Relaxed surfaces of HgBi4Nb8Ta18 (P4/mmm)

Miller indices refer to the conventional cell with roughly a = 4.8 Å, c = 28.2 Å. A slab's termination, or an adsorbate's site, needn't be the most stable one. Unless it was free, the lattice is the bulk crystal's, which may come from another functional.

A (111) slab (16 Bi, 4 Hg, 32 Nb and 72 Ta atoms), relaxed in r2SCAN with the first 50 atoms held:
124
Lattice="6.7511 0 0 3.3756 28.4745 0 0 0 29.1134" pbc="T T F"
Ta 1.688 11.834 11.96
Ta 5.063 11.834 11.96
Hg 3.376 27.674 12.152
Ta 5.063 15.04 12.343
Ta 8.439 15.04 12.343
Nb 3.376 3.755 12.696
Nb 6.751 3.777 12.698
Ta 5.063 18.229 12.724
Ta 8.439 18.229 12.724
Ta 3.376 6.817 13.061
Ta 6.751 6.813 13.061
Nb 5.063 21.445 13.108
Nb 8.439 21.445 13.108
Ta 3.376 10.026 13.444
Ta 6.751 10.024 13.444
Bi 5.063 24.746 13.502
Bi 8.439 24.746 13.502
Ta 3.376 13.237 13.828
Ta 6.751 13.237 13.828
Bi 1.688 1.728 14.154
Bi 5.063 1.728 14.154
Ta 3.376 16.448 14.211
Ta 6.751 16.449 14.211
Nb 1.688 5.028 14.548
Nb 5.063 5.028 14.548
Ta 3.376 19.657 14.594
Ta 6.751 19.66 14.595
Ta 1.688 8.245 14.932
Ta 5.063 8.245 14.932
Nb 3.376 22.719 14.96
Nb 6.751 22.697 14.957
Ta 1.688 11.433 15.312
Ta 5.063 11.433 15.312
Hg 6.751 27.274 15.504
Ta 5.063 14.64 15.695
Ta 8.439 14.64 15.695
Nb 6.751 3.355 16.047
Nb 3.376 3.377 16.05
Ta 5.063 17.829 16.076
Ta 8.439 17.829 16.076
Ta 3.376 6.413 16.413
Ta 6.751 6.417 16.413
Nb 5.063 21.045 16.46
Nb 8.439 21.045 16.46
Ta 3.376 9.624 16.796
Ta 6.751 9.626 16.796
Bi 5.063 24.346 16.854
Bi 8.439 24.346 16.854
Ta 3.376 12.837 17.18
Ta 6.751 12.837 17.18
Bi 1.721 3.465 6.582
Bi 5.03 3.465 6.582
Nb 1.613 5.994 8.015
Nb 5.138 5.994 8.015
Ta 1.694 9.104 8.513
Ta 5.057 9.104 8.513
Ta 1.689 12.214 8.88
Ta 5.062 12.214 8.88
Nb 6.751 4.135 9.026
Nb 3.376 4.193 9.037
Ta 5.059 15.406 9.257
Ta 8.443 15.406 9.257
Bi 5.041 24.645 9.342
Bi 8.461 24.645 9.342
Ta 5.06 18.541 9.654
Ta 8.443 18.541 9.654
Ta 3.376 7.251 9.768
Ta 6.751 7.268 9.787
Nb 5.117 21.782 9.968
Nb 8.385 21.782 9.968
Ta 3.376 10.44 10.159
Ta 6.751 10.445 10.157
Ta 3.376 13.635 10.51
Ta 6.751 13.636 10.508
Bi 1.699 2.271 10.612
Bi 5.052 2.271 10.612
Ta 3.376 16.826 10.91
Ta 6.751 16.823 10.906
Nb 1.689 5.401 11.156
Nb 5.062 5.401 11.156
Ta 3.376 20.047 11.284
Ta 6.751 20.033 11.294
Nb 3.376 23.23 11.444
Nb 6.751 23.279 11.456
Ta 1.69 8.638 11.601
Ta 5.061 8.638 11.601
Hg 6.751 27.624 11.814
Ta 3.376 16.038 17.545
Ta 6.751 16.038 17.544
Nb 1.687 4.778 17.919
Nb 5.064 4.778 17.919
Ta 3.376 19.265 17.88
Ta 6.751 19.262 17.881
Bi 1.688 1.669 18.046
Bi 5.063 1.669 18.046
Ta 1.687 7.889 18.24
Ta 5.064 7.889 18.24
Nb 3.376 22.395 18.446
Nb 6.751 22.415 18.442
Ta 1.687 11.044 18.64
Ta 5.064 11.044 18.64
Ta 5.064 14.244 19.02
Ta 8.438 14.244 19.02
Hg 3.376 26.848 18.981
Ta 5.064 17.416 19.334
Ta 8.439 17.416 19.334
Nb 3.376 3.594 19.611
Nb 6.751 3.594 19.613
Ta 3.376 6.249 19.699
Ta 6.751 6.245 19.698
Nb 5.063 20.517 19.777
Nb 8.439 20.517 19.777
Ta 3.376 9.288 19.915
Ta 6.751 9.287 19.916
Ta 3.376 12.475 20.268
Ta 6.751 12.475 20.269
Ta 3.376 15.671 20.657
Ta 6.751 15.672 20.658
Bi 5.063 23.469 20.777
Bi 8.439 23.469 20.777
Ta 3.376 18.644 21.156
Ta 6.751 18.647 21.156
Nb 3.376 21.193 21.748
Nb 6.751 21.189 21.751

A (101) slab (12 Bi, 3 Hg, 24 Nb and 54 Ta atoms), relaxed in r2SCAN with the first 33 atoms held:
93
Lattice="4.7738 0 0 0 28.6739 0 0 0 28.7526" pbc="T T F"
Ta 2.387 11.553 11.888
Ta 0 13.145 12.157
Ta 2.387 14.737 12.426
Bi 0 1.517 12.615
Ta 0 16.335 12.696
Nb 2.387 3.331 12.921
Ta 2.387 17.903 12.961
Nb 0 4.795 13.168
Ta 0 19.524 13.234
Ta 2.387 6.372 13.434
Nb 2.387 21.098 13.5
Ta 0 7.989 13.707
Nb 0 22.539 13.743
Ta 2.387 9.559 13.972
Bi 2.387 24.375 14.053
Ta 0 11.155 14.242
Ta 2.387 12.747 14.511
Hg 0 27.084 14.511
Ta 0 14.34 14.78
Bi 2.387 1.12 14.968
Ta 2.387 15.936 15.049
Nb 0 2.956 15.278
Ta 0 17.506 15.314
Nb 2.387 4.397 15.522
Ta 2.387 19.123 15.587
Ta 0 5.971 15.787
Nb 0 20.7 15.853
Ta 2.387 7.591 16.061
Nb 2.387 22.164 16.101
Ta 0 9.16 16.326
Bi 0 23.978 16.407
Ta 2.387 10.758 16.595
Ta 0 12.35 16.864
Bi 0 3.443 7.009
Ta 0 13.911 7.829
Ta 2.387 15.535 7.936
Nb 2.387 4.446 8.208
Ta 0 16.97 8.154
Bi 2.387 24.449 8.167
Nb 0 5.942 8.518
Ta 2.387 18.529 8.458
Ta 0 20.113 8.705
Nb 2.387 21.569 8.769
Ta 2.387 7.346 8.906
Nb 0 23.114 8.964
Ta 0 8.889 9.153
Ta 2.387 10.344 9.33
Ta 0 11.834 9.631
Hg 0 27.807 9.634
Ta 2.387 13.435 9.697
Bi 2.387 2.139 10.028
Ta 0 15.072 10.17
Nb 0 3.808 10.391
Ta 2.387 16.649 10.439
Ta 0 18.23 10.678
Nb 2.387 5.265 10.812
Ta 2.387 19.858 10.942
Nb 0 21.457 11.134
Ta 0 6.827 11.173
Nb 2.387 23 11.223
Ta 2.387 8.435 11.445
Bi 0 24.683 11.442
Ta 0 9.969 11.704
Ta 2.387 13.933 17.07
Ta 0 15.504 17.309
Bi 0 0.823 17.59
Ta 2.387 17.055 17.56
Nb 2.387 2.507 17.796
Nb 0 4.046 17.885
Ta 0 18.654 17.853
Ta 2.387 5.655 18.088
Nb 2.387 20.22 18.207
Ta 0 7.275 18.323
Ta 2.387 8.842 18.559
Nb 0 21.68 18.633
Ta 0 10.483 19.028
Bi 2.387 23.345 18.999
Ta 2.387 12.09 19.139
Ta 0 13.579 19.407
Hg 0 26.353 19.392
Ta 2.387 15.116 19.627
Ta 0 16.56 19.845
Nb 0 2.416 20.061
Ta 2.387 18.133 20.094
Nb 2.387 3.944 20.247
Ta 0 5.377 20.314
Nb 0 19.539 20.494
Ta 2.387 7.024 20.609
Ta 0 8.427 20.84
Nb 2.387 21.027 20.811
Bi 2.387 1.073 20.871
Ta 2.387 9.994 20.917
Bi 0 22.034 22.014
